Relaxed structures from a DFT study of a C vacancy near the interface of SiO2 on 4H-SiC(11-20)

They can include metastable forms and reference structures, such as a clean host or a free molecule. Learned potentials proposed many of the starting structures, and made any amorphous part.

A periodic cell (C79H4O57Si106, charge +1, net moment 1 μB), relaxed in r2SCAN:
246
Lattice="10.6618 0 0 0 10.0772 0 0.455 0.5969 26.1351" pbc="T T T"
C 8.117 2.138 0.516
Si 2.824 0.182 0.599
C 2.839 2.103 0.574
C 6.438 9.542 0.606
Si 8.135 0.238 0.701
Si 4.584 5.214 0.706
C 4.564 7.102 0.656
C 10.063 7.247 0.74
Si 6.355 7.648 0.653
C 1.104 9.538 0.74
Si 1.035 2.662 0.751
Si 6.344 2.75 0.753
C 0.946 4.558 0.773
C 6.348 4.621 0.805
Si 9.932 5.379 0.774
Si 1.187 7.694 0.887
Si 5.474 0.176 2.147
Si 9.032 2.756 2.121
Si 0.137 0.205 2.195
C 5.476 2.063 2.248
Si 3.712 2.696 2.165
C 3.695 4.579 2.232
C 7.279 7.132 2.219
Si 3.733 7.738 2.241
Si 9.056 7.794 2.225
C 3.7 9.642 2.177
C 9.033 9.683 2.225
C 0.134 2.087 2.251
C 9.036 4.645 2.262
Si 1.924 5.192 2.279
Si 7.257 5.248 2.296
C 1.994 7.062 2.381
Si 2.827 0.196 3.711
C 2.806 2.086 3.725
C 8.146 2.109 3.714
C 1.056 9.632 3.735
C 6.386 9.638 3.725
Si 8.161 0.221 3.753
Si 1.03 2.719 3.772
Si 6.36 2.705 3.77
C 1.026 4.6 3.819
C 6.355 4.595 3.807
Si 4.584 5.225 3.772
Si 9.914 5.235 3.798
C 4.614 7.125 3.777
C 9.922 7.138 3.785
Si 1.038 7.745 3.823
Si 6.39 7.752 3.761
Si 0.197 0.24 5.242
Si 5.486 0.19 5.272
C 0.139 2.099 5.309
C 5.467 2.08 5.304
Si 3.693 2.716 5.269
Si 9.012 2.712 5.284
C 3.684 4.607 5.313
C 9.021 4.596 5.327
Si 7.244 5.225 5.332
C 7.261 7.124 5.311
Si 3.705 7.744 5.311
Si 9.034 7.745 5.315
C 3.704 9.63 5.258
C 9.079 9.64 5.327
Si 1.906 5.231 5.351
C 1.901 7.17 5.39
Si 2.819 0.229 6.752
Si 8.133 0.181 6.841
C 2.801 2.093 6.818
C 8.126 2.07 6.829
Si 6.346 2.697 6.849
C 4.581 7.112 6.843
Si 6.36 7.732 6.844
C 6.353 9.623 6.823
Si 1.02 2.694 6.856
C 1.018 4.58 6.879
C 6.352 4.584 6.863
Si 4.578 5.216 6.855
Si 9.901 5.199 6.868
C 9.887 7.103 6.868
Si 0.982 7.689 6.958
C 3.623 9.615 8.335
C 10.798 2.006 8.379
C 5.454 2.063 8.386
Si 3.682 2.69 8.382
Si 9.007 2.669 8.381
C 3.686 4.575 8.39
C 9.02 4.561 8.396
Si 1.91 5.188 8.42
Si 7.237 5.198 8.403
C 1.916 7.09 8.435
C 7.234 7.094 8.387
Si 3.686 7.722 8.376
Si 8.998 7.711 8.409
C 8.984 9.598 8.387
Si 5.443 10.251 8.359
Si 10.751 10.171 8.453
C 2.784 2.049 9.902
C 8.113 2.056 9.923
Si 6.335 2.681 9.944
C 1.017 4.554 9.947
C 6.35 4.569 9.938
Si 4.575 5.2 9.936
Si 9.905 5.192 9.936
C 4.574 7.097 9.903
C 9.909 7.091 9.931
Si 6.349 7.719 9.924
C 6.315 9.61 9.91
Si 2.779 10.238 9.918
Si 8.097 10.243 9.934
Si 1.01 2.662 9.955
Si 1.02 7.705 9.969
C 1.009 9.596 9.959
Si 3.661 2.671 11.446
C 7.263 7.096 11.448
Si 3.69 7.702 11.443
C 5.436 2.057 11.484
C 10.762 2.066 11.512
Si 8.991 2.682 11.473
C 3.687 4.553 11.467
C 9.022 4.568 11.464
Si 1.918 5.19 11.495
Si 7.244 5.198 11.477
C 1.916 7.084 11.481
Si 9.033 7.722 11.476
C 3.661 9.593 11.452
C 8.986 9.61 11.461
Si 5.425 10.243 11.465
Si 10.759 10.249 11.501
C 2.725 2.025 12.919
C 4.634 7.026 12.91
C 8.073 2.037 13.001
C 6.366 4.561 13.027
Si 4.585 5.149 13.02
Si 9.936 5.219 12.987
C 9.938 7.103 13.015
Si 1.058 7.729 13.035
Si 6.368 7.729 12.968
C 0.983 9.607 13.023
C 6.288 9.62 12.993
Si 2.75 10.223 12.998
Si 8.066 10.218 13.003
Si 1.007 2.713 13.076
Si 6.319 2.679 13.05
C 1.067 4.608 13.062
Si 3.842 7.669 14.415
Si 3.555 2.583 14.452
Si 8.961 2.721 14.456
C 9.023 4.6 14.491
Si 7.273 5.29 14.511
C 2.06 7.195 14.548
C 7.246 7.15 14.511
Si 9.004 7.692 14.546
C 3.705 9.511 14.488
C 8.971 9.547 14.48
Si 10.681 10.207 14.533
C 5.343 2.029 14.576
C 10.707 2.025 14.596
C 3.711 4.487 14.601
Si 1.979 5.314 14.619
Si 5.432 10.211 14.595
H 8.479 9.925 15.385
H 2.849 2.064 15.639
O 4.745 7.25 15.747
O 0.945 5.042 15.841
O 3.041 9.471 15.811
O 6.186 9.454 15.844
O 5.451 2.681 15.89
O 6.422 4.993 15.871
Si 10 5.301 15.935
O 9.687 6.912 15.866
O 0.543 9.452 15.881
O 8.435 2.323 15.974
O 0.323 2.422 16.001
Si 4.973 4.275 16.009
Si 6.282 7.806 15.991
Si 1.769 8.395 15.982
Si 9.668 2.788 16.958
O 9.581 4.409 17.233
O 4.34 4.615 17.439
O 6.937 7.47 17.438
O 1.649 7.59 17.363
O 9.677 2.042 18.353
Si 7.166 8.116 18.925
Si 4.549 4.282 19.002
Si 1.727 7.789 18.964
O 8.61 8.865 18.97
O 5.857 9.05 19.142
O 3.307 8.033 19.22
O 4 2.813 19.294
O 6.119 4.33 19.359
O 0.631 8.922 19.357
O 3.718 10.43 19.627
Si 9.309 2.101 19.925
O 3.745 5.324 19.91
O 1.393 6.474 19.856
Si 4.41 9.018 19.857
Si 9.833 9.202 20.004
Si 3.301 1.742 20.249
O 1.709 1.986 20.249
O 7.759 2.449 20.151
O 7.199 7.085 20.163
O 9.676 0.65 20.485
Si 6.878 3.699 20.645
O 10.164 3.198 20.741
Si 2.462 5.702 20.811
Si 0.991 2.973 21.308
O 7.75 4.861 21.334
O 1.746 4.395 21.414
O 9.724 8.383 21.386
O 4.607 8.639 21.415
Si 7.182 6.343 21.6
O 5.807 3.252 21.747
O 3.715 1.787 21.81
O 3.019 6.609 22.04
O 5.662 6.344 22.175
Si 4.418 7.359 22.385
Si 5.005 2.213 22.661
O 1.016 2.295 22.792
O 8.111 6.997 22.755
Si 8.994 8.348 22.817
O 5.908 0.929 22.982
O 8.006 9.582 23.137
Si 7.203 0.672 23.91
O 8.09 2.037 23.923
O 4.427 7.892 23.911
O 4.553 2.911 24.038
O 10.056 3.793 24.046
O 10.144 8.282 23.966
Si 0.869 3.142 24.155
O 2.233 4.035 24.338
O 7.602 4.576 24.431
Si 8.656 3.319 24.729
Si 3.653 3.687 25.107
Si 3.977 8.366 25.37
Si 10.322 8.995 25.394
O 6.492 10.491 25.378
O 4.328 5.116 25.526
Si 7.781 5.816 25.49
O 7.463 7.441 25.463
O 0.995 9.964 25.515
O 3.887 10.006 25.467
O 9.179 10.138 25.526
O 0.77 2.467 25.634
H 6.026 2.899 25.731
O 9.39 5.676 25.675
O 2.492 7.756 25.716
H 1.927 5.554 26.038

A periodic cell (C79H4O57Si106, charge +1, net moment 1 μB), relaxed in r2SCAN:
246
Lattice="10.6618 0 0 0 10.0772 0 0.455 0.5969 26.1351" pbc="T T T"
C 8.104 2.12 0.524
Si 2.804 0.163 0.622
C 2.824 2.082 0.585
C 6.415 9.526 0.615
Si 8.118 0.22 0.709
Si 4.573 5.193 0.713
C 4.552 7.083 0.659
C 10.053 7.226 0.744
Si 6.344 7.63 0.657
Si 1.021 2.638 0.761
Si 6.331 2.731 0.762
C 0.934 4.536 0.779
C 6.338 4.602 0.812
Si 9.922 5.359 0.778
C 1.09 9.517 0.782
Si 1.176 7.674 0.889
Si 9.019 2.738 2.13
Si 0.12 0.183 2.247
Si 5.444 0.156 2.157
Si 3.697 2.672 2.176
C 3.686 4.555 2.239
C 7.276 7.113 2.22
Si 3.724 7.714 2.247
Si 9.049 7.777 2.229
C 3.669 9.618 2.203
C 9.014 9.665 2.234
C 5.46 2.044 2.256
C 0.119 2.062 2.264
C 9.03 4.627 2.267
Si 1.915 5.169 2.282
Si 7.251 5.229 2.301
C 1.985 7.042 2.378
Si 8.119 0.209 3.748
C 2.791 2.058 3.738
C 8.131 2.099 3.723
C 6.356 9.619 3.723
Si 2.801 0.17 3.75
Si 1.015 2.691 3.782
Si 6.346 2.688 3.778
C 1.019 4.567 3.816
C 6.355 4.575 3.814
Si 4.583 5.191 3.777
Si 9.912 5.221 3.8
C 4.626 7.091 3.771
C 9.921 7.124 3.786
Si 1.038 7.72 3.828
Si 6.391 7.733 3.759
C 1.025 9.615 3.834
Si 5.474 0.17 5.282
Si 10.725 0.233 5.326
C 0.117 2.092 5.325
C 5.459 2.058 5.316
Si 3.677 2.662 5.288
Si 9 2.718 5.293
C 3.691 4.556 5.322
C 9.025 4.604 5.336
Si 1.924 5.186 5.332
Si 7.244 5.217 5.335
C 1.952 7.086 5.331
C 7.267 7.113 5.314
Si 3.728 7.706 5.297
Si 9.037 7.744 5.313
C 3.7 9.593 5.278
C 8.993 9.633 5.308
Si 8.106 0.186 6.842
C 2.765 2.001 6.834
C 8.12 2.078 6.837
C 4.595 7.094 6.843
Si 6.369 7.728 6.845
C 6.343 9.617 6.832
Si 2.848 10.163 6.835
Si 1.011 2.691 6.864
Si 6.341 2.693 6.855
C 1.036 4.576 6.872
C 6.358 4.579 6.867
Si 4.583 5.196 6.855
Si 9.931 5.228 6.862
C 9.969 7.166 6.855
Si 1.135 7.684 6.871
Si 10.715 0.238 8.385
C 5.455 2.061 8.393
C 10.776 2.098 8.409
Si 3.674 2.664 8.382
Si 8.995 2.715 8.385
C 3.693 4.557 8.388
C 9.028 4.602 8.388
Si 1.926 5.19 8.413
Si 7.247 5.217 8.398
C 1.949 7.09 8.42
C 7.264 7.111 8.378
Si 3.723 7.708 8.391
Si 9.038 7.739 8.394
C 3.693 9.594 8.393
C 8.991 9.625 8.375
Si 5.469 10.249 8.381
C 2.784 2.055 9.91
C 8.117 2.076 9.923
Si 6.339 2.692 9.945
C 1.032 4.582 9.947
C 6.365 4.578 9.935
Si 4.59 5.195 9.935
Si 9.918 5.216 9.932
C 4.606 7.089 9.908
C 9.928 7.112 9.922
Si 1.034 7.729 9.933
Si 6.377 7.727 9.922
C 1.01 9.625 9.87
C 6.344 9.619 9.921
Si 2.791 10.245 9.92
Si 8.113 10.26 9.932
Si 1.016 2.699 9.966
Si 3.668 2.682 11.448
C 7.285 7.108 11.447
Si 3.709 7.712 11.437
C 5.444 2.07 11.485
C 10.772 2.084 11.511
Si 9.001 2.7 11.47
C 3.697 4.564 11.466
C 9.037 4.585 11.459
Si 1.933 5.215 11.488
Si 7.259 5.211 11.474
C 1.931 7.112 11.459
Si 9.053 7.739 11.469
C 3.673 9.603 11.454
C 9.005 9.628 11.451
Si 5.439 10.255 11.465
Si 10.774 10.267 11.464
C 2.736 2.038 12.922
C 4.65 7.039 12.906
C 8.085 2.053 12.997
Si 6.331 2.693 13.049
C 6.38 4.574 13.025
Si 4.599 5.161 13.018
Si 9.951 5.236 12.982
C 9.955 7.119 13.008
Si 1.074 7.746 13.019
Si 6.385 7.742 12.965
C 0.997 9.623 12.992
C 6.303 9.633 12.992
Si 2.765 10.236 12.997
Si 8.081 10.233 12.995
Si 1.02 2.73 13.073
C 1.083 4.626 13.054
Si 3.858 7.683 14.41
Si 3.568 2.597 14.454
Si 8.973 2.737 14.451
C 9.037 4.615 14.485
Si 7.288 5.304 14.509
C 2.075 7.21 14.536
C 7.262 7.164 14.509
Si 9.021 7.706 14.54
C 3.719 9.524 14.488
C 8.987 9.562 14.469
Si 10.695 10.223 14.51
C 5.356 2.042 14.575
C 10.719 2.04 14.591
C 3.725 4.501 14.599
Si 1.994 5.33 14.612
Si 5.448 10.224 14.594
H 8.499 9.943 15.375
H 2.863 2.08 15.641
O 4.76 7.261 15.741
O 0.96 5.055 15.835
O 3.064 9.476 15.816
O 6.2 9.465 15.843
O 5.465 2.694 15.889
O 6.436 5.006 15.868
Si 10.015 5.315 15.93
O 9.704 6.927 15.859
O 0.566 9.468 15.853
O 8.445 2.34 15.967
O 0.332 2.429 15.998
Si 4.987 4.288 16.008
Si 6.296 7.818 15.989
Si 1.785 8.407 15.973
Si 9.677 2.8 16.955
O 9.596 4.422 17.227
O 4.354 4.621 17.44
O 6.945 7.478 17.438
O 1.651 7.604 17.355
O 9.674 2.055 18.35
Si 7.17 8.116 18.929
Si 4.552 4.279 19.001
Si 1.732 7.789 18.959
O 8.614 8.864 18.977
O 5.861 9.051 19.146
O 3.312 8.029 19.215
O 4 2.809 19.288
O 6.12 4.322 19.366
O 0.636 8.919 19.359
O 3.714 10.427 19.624
O 1.399 6.47 19.846
Si 9.31 2.104 19.923
O 3.747 5.318 19.912
Si 4.411 9.018 19.856
Si 9.838 9.203 20.008
Si 3.3 1.74 20.245
O 1.708 1.989 20.247
O 7.759 2.443 20.16
O 7.2 7.08 20.162
O 9.684 0.653 20.479
O 10.165 3.201 20.74
Si 6.876 3.692 20.654
Si 2.463 5.7 20.808
Si 0.99 2.974 21.309
O 7.746 4.856 21.34
O 1.745 4.396 21.416
O 9.73 8.389 21.392
O 4.603 8.639 21.415
Si 7.182 6.341 21.601
O 3.713 1.782 21.806
O 5.806 3.244 21.758
O 3.019 6.609 22.036
O 5.663 6.348 22.179
Si 4.415 7.361 22.386
Si 4.999 2.203 22.665
O 1.011 2.291 22.791
O 8.118 6.989 22.753
Si 8.995 8.343 22.821
O 5.899 0.916 22.986
O 7.997 9.569 23.14
Si 7.191 0.655 23.917
O 8.079 2.019 23.934
O 4.418 7.892 23.913
O 4.54 2.892 24.044
O 10.143 8.28 23.973
O 10.043 3.775 24.053
Si 0.859 3.128 24.16
O 2.223 4.019 24.348
O 7.59 4.559 24.437
Si 8.644 3.302 24.737
Si 3.641 3.666 25.116
Si 3.965 8.353 25.376
Si 10.304 8.98 25.409
O 6.475 10.471 25.383
O 4.318 5.095 25.534
Si 7.769 5.799 25.496
O 7.451 7.423 25.467
O 3.87 9.993 25.488
O 9.148 10.111 25.533
O 0.757 2.451 25.639
O 0.962 9.966 25.562
H 6.014 2.88 25.738
O 9.378 5.657 25.68
O 2.476 7.748 25.71
H 1.915 5.526 26.04

A periodic cell (C79H4O57Si106, charge +2), relaxed in r2SCAN:
246
Lattice="10.6618 0 0 0 10.0772 0 0.455 0.5969 26.1351" pbc="T T T"
C 8.105 2.124 0.516
Si 2.807 0.171 0.603
C 2.827 2.088 0.577
Si 6.341 7.636 0.644
C 6.417 9.531 0.603
Si 8.116 0.227 0.693
Si 1.024 2.645 0.743
Si 6.333 2.738 0.747
Si 4.574 5.2 0.699
C 4.551 7.089 0.654
C 10.052 7.232 0.735
C 0.933 4.542 0.769
C 6.338 4.609 0.8
Si 9.921 5.364 0.763
C 1.091 9.521 0.75
Si 1.175 7.677 0.873
Si 5.451 0.164 2.141
Si 9.019 2.743 2.113
Si 0.116 0.192 2.196
C 5.464 2.05 2.248
Si 3.702 2.682 2.16
C 3.686 4.564 2.231
C 7.269 7.12 2.215
Si 3.722 7.722 2.234
Si 9.044 7.78 2.213
C 3.676 9.626 2.192
C 9.013 9.669 2.225
C 0.121 2.069 2.253
C 9.027 4.631 2.257
Si 1.915 5.172 2.267
Si 7.247 5.235 2.286
C 1.984 7.043 2.369
Si 2.81 0.185 3.725
Si 8.121 0.213 3.734
C 2.797 2.07 3.731
C 8.135 2.1 3.717
C 6.355 9.625 3.724
Si 1.023 2.695 3.766
Si 6.349 2.696 3.766
C 1.016 4.573 3.812
C 6.35 4.583 3.805
Si 4.58 5.207 3.764
Si 9.906 5.22 3.787
C 4.611 7.109 3.772
C 9.915 7.123 3.777
Si 1.029 7.719 3.802
Si 6.382 7.737 3.751
C 1.038 9.611 3.768
Si 10.744 0.218 5.198
Si 5.478 0.183 5.279
C 0.132 2.066 5.324
C 5.462 2.07 5.311
Si 3.688 2.695 5.268
Si 8.999 2.707 5.285
C 3.688 4.583 5.314
C 9.021 4.592 5.326
Si 1.915 5.191 5.326
Si 7.237 5.216 5.326
C 1.926 7.12 5.34
C 7.256 7.114 5.307
Si 3.717 7.722 5.302
Si 9.022 7.732 5.297
C 3.676 9.614 5.286
C 9.021 9.626 5.31
Si 2.9 0.208 6.831
Si 8.122 0.19 6.839
C 2.79 2.063 6.831
C 8.124 2.077 6.835
C 4.588 7.107 6.841
Si 6.367 7.732 6.842
C 6.352 9.624 6.829
Si 1.017 2.692 6.861
Si 6.342 2.7 6.853
C 1.024 4.577 6.87
C 6.354 4.585 6.863
Si 4.582 5.21 6.853
Si 9.904 5.198 6.86
C 9.912 7.128 6.853
Si 1.034 7.579 6.872
C 5.458 2.072 8.393
C 10.791 2.07 8.402
Si 3.685 2.695 8.396
Si 8.994 2.703 8.387
C 3.69 4.582 8.39
C 9.024 4.588 8.393
Si 1.918 5.192 8.415
Si 7.24 5.214 8.402
C 1.923 7.119 8.407
C 7.253 7.111 8.38
Si 3.712 7.721 8.381
Si 9.022 7.726 8.406
C 3.668 9.612 8.377
C 9.019 9.618 8.368
Si 5.473 10.26 8.379
Si 10.73 0.222 8.506
C 2.79 2.065 9.911
C 8.121 2.074 9.925
C 1.029 4.585 9.946
C 6.361 4.584 9.937
Si 4.586 5.209 9.942
Si 9.912 5.213 9.939
C 4.59 7.104 9.903
C 9.921 7.11 9.926
Si 6.368 7.73 9.927
C 1.023 9.619 9.926
C 6.342 9.622 9.916
Si 2.8 10.257 9.938
Si 8.115 10.262 9.943
Si 1.024 2.701 9.977
Si 6.341 2.697 9.952
Si 1.026 7.724 9.956
C 7.278 7.112 11.448
Si 3.706 7.718 11.446
C 5.448 2.074 11.488
C 10.775 2.088 11.516
Si 3.673 2.689 11.459
Si 9.002 2.702 11.48
C 3.697 4.57 11.469
C 9.034 4.587 11.463
Si 1.933 5.215 11.5
Si 7.255 5.214 11.482
C 1.929 7.11 11.466
Si 9.047 7.738 11.48
C 3.678 9.609 11.459
C 9.005 9.629 11.459
Si 5.444 10.261 11.475
Si 10.772 10.272 11.506
C 2.738 2.042 12.926
C 4.648 7.043 12.909
C 8.087 2.055 13.001
C 6.379 4.578 13.028
Si 4.598 5.165 13.028
Si 9.95 5.238 12.992
C 9.952 7.122 13.012
Si 1.072 7.747 13.034
Si 6.382 7.745 12.974
C 1 9.625 13.014
C 6.304 9.636 12.997
Si 2.767 10.242 13.01
Si 8.079 10.237 13.009
Si 1.022 2.734 13.087
Si 6.333 2.697 13.059
C 1.081 4.629 13.059
Si 3.856 7.686 14.418
Si 3.57 2.6 14.463
Si 8.974 2.74 14.461
C 9.037 4.618 14.49
Si 7.288 5.306 14.516
C 2.074 7.212 14.543
C 7.26 7.165 14.512
C 3.719 9.527 14.496
C 8.987 9.564 14.479
Si 10.695 10.226 14.534
C 5.358 2.045 14.582
C 10.72 2.043 14.601
C 3.725 4.503 14.604
Si 1.995 5.333 14.624
Si 9.018 7.708 14.551
Si 5.447 10.227 14.605
H 8.495 9.943 15.384
H 2.859 2.077 15.645
O 4.759 7.261 15.743
O 0.958 5.054 15.84
O 3.061 9.479 15.819
O 6.202 9.465 15.848
O 5.459 2.695 15.895
O 6.435 5.004 15.87
Si 10.014 5.316 15.941
O 9.705 6.928 15.863
O 0.563 9.468 15.871
O 8.443 2.34 15.971
O 0.331 2.435 16.005
Si 4.985 4.291 16.02
Si 6.295 7.818 15.999
Si 1.784 8.407 15.988
Si 9.673 2.8 16.966
O 9.591 4.422 17.233
O 4.347 4.628 17.444
O 6.947 7.471 17.439
O 1.654 7.595 17.36
O 9.673 2.048 18.354
Si 7.17 8.115 18.932
Si 4.549 4.278 19.007
Si 1.732 7.784 18.966
O 8.615 8.861 18.971
O 5.859 9.047 19.139
O 3.313 8.024 19.216
O 3.998 2.806 19.282
O 6.119 4.322 19.362
O 0.636 8.916 19.358
O 3.714 10.423 19.624
Si 9.306 2.096 19.928
O 3.745 5.314 19.922
O 1.396 6.466 19.852
Si 4.412 9.014 19.854
Si 9.838 9.198 20.004
Si 3.295 1.737 20.238
O 1.704 1.987 20.239
O 7.754 2.436 20.158
O 7.2 7.081 20.166
O 9.682 0.646 20.484
Si 6.876 3.689 20.648
O 10.159 3.196 20.744
Si 2.459 5.696 20.815
Si 0.987 2.969 21.303
O 7.748 4.851 21.337
O 1.741 4.39 21.423
O 9.723 8.377 21.385
O 4.609 8.632 21.412
Si 7.18 6.333 21.6
O 3.705 1.786 21.801
O 5.806 3.245 21.755
O 3.016 6.604 22.043
O 5.662 6.337 22.18
Si 4.417 7.353 22.379
Si 4.995 2.202 22.653
O 1.01 2.282 22.787
O 8.113 6.981 22.759
Si 8.99 8.335 22.811
O 5.893 0.914 22.977
O 7.997 9.564 23.142
Si 7.186 0.654 23.9
O 8.077 2.017 23.926
O 4.427 7.888 23.909
O 4.542 2.889 24.04
O 10.044 3.779 24.049
O 10.14 8.271 23.965
Si 0.857 3.124 24.148
O 2.218 4.02 24.347
O 7.586 4.559 24.429
Si 8.642 3.303 24.717
Si 3.643 3.671 25.099
Si 3.967 8.355 25.361
Si 10.308 8.982 25.389
O 6.476 10.477 25.376
O 4.315 5.1 25.526
Si 7.769 5.805 25.477
O 7.45 7.429 25.461
O 0.978 9.956 25.532
O 3.876 9.994 25.479
O 9.164 10.12 25.529
O 0.757 2.449 25.632
H 6.012 2.881 25.731
O 9.377 5.664 25.669
O 2.481 7.744 25.705
H 1.915 5.533 26.031

A periodic cell (C79H4O57Si106, charge +2), relaxed in HSE06:
246
Lattice="10.6618 0 0 0 10.0772 0 0.455 0.5969 26.1351" pbc="T T T"
C 8.106 2.114 0.54
Si 2.804 0.156 0.619
C 2.831 2.074 0.59
C 6.416 9.52 0.613
Si 8.116 0.215 0.715
Si 4.575 5.189 0.72
C 4.551 7.076 0.665
Si 6.342 7.621 0.661
Si 1.029 2.636 0.756
Si 6.334 2.728 0.767
C 0.936 4.531 0.787
C 6.338 4.597 0.827
Si 9.924 5.353 0.787
C 10.054 7.221 0.751
C 1.085 9.51 0.76
Si 1.177 7.667 0.891
Si 9.02 2.731 2.13
Si 0.119 0.18 2.209
Si 5.452 0.15 2.152
Si 3.704 2.668 2.171
C 3.687 4.551 2.247
C 7.272 7.109 2.229
Si 3.724 7.711 2.244
Si 9.046 7.77 2.227
C 3.677 9.614 2.203
C 9.015 9.658 2.242
C 5.464 2.037 2.262
C 0.122 2.058 2.264
C 9.029 4.62 2.276
Si 1.917 5.16 2.282
Si 7.251 5.225 2.306
C 1.988 7.031 2.383
Si 2.811 0.175 3.733
Si 8.122 0.203 3.746
C 2.796 2.059 3.739
C 8.136 2.09 3.727
C 6.356 9.615 3.733
Si 1.024 2.684 3.775
Si 6.349 2.685 3.775
C 1.018 4.563 3.823
C 6.352 4.573 3.818
Si 4.582 5.197 3.774
Si 9.91 5.211 3.8
C 4.615 7.099 3.779
C 9.918 7.114 3.787
Si 1.031 7.709 3.811
Si 6.384 7.728 3.761
C 1.04 9.602 3.781
Si 10.744 0.211 5.207
Si 5.477 0.175 5.282
C 0.132 2.057 5.331
C 5.461 2.061 5.317
Si 3.689 2.686 5.273
Si 9 2.699 5.291
C 3.689 4.575 5.321
C 9.022 4.583 5.334
Si 1.919 5.183 5.331
Si 7.24 5.208 5.334
C 1.929 7.111 5.346
C 7.259 7.105 5.314
Si 3.719 7.714 5.306
Si 9.023 7.724 5.303
C 3.676 9.605 5.291
C 9.024 9.618 5.318
Si 2.902 0.203 6.832
Si 8.121 0.183 6.84
C 2.788 2.057 6.832
C 8.123 2.069 6.837
C 4.591 7.1 6.842
Si 6.368 7.725 6.844
C 6.352 9.616 6.83
Si 1.018 2.687 6.862
Si 6.342 2.693 6.854
C 1.025 4.573 6.873
C 6.356 4.578 6.867
Si 4.584 5.203 6.855
Si 9.906 5.191 6.863
C 9.914 7.121 6.855
Si 1.036 7.558 6.873
C 5.456 2.065 8.391
C 10.79 2.065 8.399
Si 3.685 2.689 8.392
Si 8.995 2.697 8.385
C 3.692 4.576 8.388
C 9.024 4.582 8.392
Si 1.921 5.186 8.415
Si 7.243 5.209 8.401
C 1.927 7.114 8.406
C 7.256 7.105 8.378
Si 3.714 7.715 8.377
Si 9.023 7.72 8.404
C 3.667 9.606 8.373
C 9.02 9.612 8.364
Si 5.472 10.254 8.375
Si 10.729 0.218 8.501
C 2.788 2.06 9.903
C 8.119 2.068 9.919
Si 6.341 2.692 9.945
C 1.029 4.58 9.941
C 6.361 4.579 9.932
Si 4.588 5.204 9.937
Si 9.914 5.208 9.934
C 4.593 7.099 9.896
C 9.924 7.105 9.92
Si 6.37 7.724 9.921
C 1.024 9.614 9.915
C 6.343 9.617 9.908
Si 2.799 10.252 9.93
Si 8.114 10.257 9.934
Si 1.023 2.696 9.971
Si 1.027 7.72 9.95
Si 3.672 2.685 11.447
C 7.281 7.107 11.439
Si 3.708 7.713 11.436
C 3.679 9.604 11.447
C 9.006 9.624 11.446
C 5.446 2.069 11.477
C 10.772 2.083 11.506
Si 9 2.697 11.471
C 3.698 4.566 11.46
C 9.034 4.582 11.453
Si 1.934 5.211 11.49
Si 7.256 5.21 11.473
C 1.932 7.106 11.456
Si 9.049 7.734 11.47
Si 5.443 10.257 11.461
Si 10.772 10.268 11.492
C 2.734 2.038 12.909
C 4.652 7.039 12.894
C 8.085 2.051 12.989
Si 6.331 2.692 13.043
C 1.082 4.625 13.046
C 6.38 4.574 13.015
Si 4.6 5.161 13.015
Si 9.951 5.235 12.977
C 9.956 7.118 12.997
Si 1.075 7.744 13.02
Si 6.384 7.742 12.96
C 1.001 9.622 12.996
C 6.303 9.633 12.981
Si 2.767 10.238 12.994
Si 8.079 10.232 12.993
Si 1.019 2.729 13.073
Si 3.571 2.599 14.44
Si 8.978 2.737 14.445
Si 3.861 7.687 14.399
C 9.036 4.616 14.472
Si 7.287 5.306 14.5
C 2.079 7.212 14.527
C 7.262 7.165 14.498
Si 9.02 7.704 14.53
C 3.713 9.529 14.482
C 8.987 9.561 14.46
Si 10.694 10.224 14.511
C 5.358 2.046 14.562
C 10.723 2.043 14.59
C 3.725 4.501 14.586
Si 1.997 5.332 14.604
Si 5.443 10.227 14.581
H 8.495 9.939 15.364
H 2.868 2.08 15.628
O 4.762 7.27 15.723
O 6.43 5.008 15.85
O 0.96 5.061 15.817
O 9.704 6.925 15.84
O 0.565 9.464 15.844
O 3.059 9.482 15.786
O 6.203 9.47 15.819
O 5.467 2.693 15.856
Si 10.018 5.317 15.916
O 8.457 2.342 15.957
O 0.333 2.441 15.971
Si 4.989 4.282 15.998
Si 6.295 7.826 15.98
Si 1.787 8.411 15.968
Si 9.687 2.809 16.942
O 9.6 4.427 17.207
O 1.662 7.618 17.349
O 4.354 4.602 17.426
O 6.939 7.496 17.426
O 9.696 2.072 18.336
Si 7.155 8.124 18.924
Si 4.54 4.276 18.994
Si 1.717 7.796 18.957
O 8.595 8.873 18.978
O 5.84 9.043 19.143
O 3.291 8.039 19.229
O 4.002 2.805 19.283
O 0.611 8.915 19.343
O 6.101 4.335 19.371
O 3.706 10.432 19.628
O 1.382 6.477 19.837
Si 9.315 2.119 19.905
O 3.716 5.314 19.884
Si 4.395 9.022 19.861
Si 9.823 9.213 19.999
O 7.767 2.472 20.122
O 7.192 7.083 20.148
Si 3.302 1.746 20.248
O 1.714 2.004 20.258
O 9.674 0.666 20.455
Si 6.877 3.702 20.642
O 10.166 3.204 20.737
Si 2.448 5.708 20.794
Si 0.989 2.988 21.308
O 7.737 4.87 21.333
O 1.732 4.412 21.418
O 9.723 8.42 21.396
O 4.59 8.65 21.42
Si 7.174 6.353 21.588
O 3.726 1.792 21.805
O 5.833 3.232 21.759
O 3.017 6.611 22.018
O 5.66 6.365 22.171
Si 4.405 7.365 22.377
Si 5.009 2.208 22.664
O 8.11 7.004 22.738
O 1.012 2.31 22.794
Si 8.989 8.351 22.818
O 5.899 0.924 23.012
O 7.997 9.572 23.167
Si 7.191 0.658 23.932
O 4.4 7.879 23.913
O 8.085 2.013 23.965
O 4.544 2.904 24.042
O 10.133 8.273 23.977
O 10.046 3.773 24.081
Si 0.861 3.129 24.166
O 2.221 4.019 24.375
O 7.593 4.549 24.463
Si 8.649 3.298 24.754
Si 3.647 3.664 25.116
Si 3.961 8.342 25.373
Si 10.307 8.972 25.406
O 6.485 10.474 25.404
Si 7.772 5.79 25.511
O 7.451 7.409 25.485
O 3.873 9.978 25.499
O 0.766 2.442 25.644
O 4.319 5.087 25.552
O 0.974 9.944 25.56
O 9.163 10.106 25.555
H 6.013 2.879 25.745
O 9.377 5.648 25.7
O 2.478 7.734 25.725
H 1.914 5.525 26.049
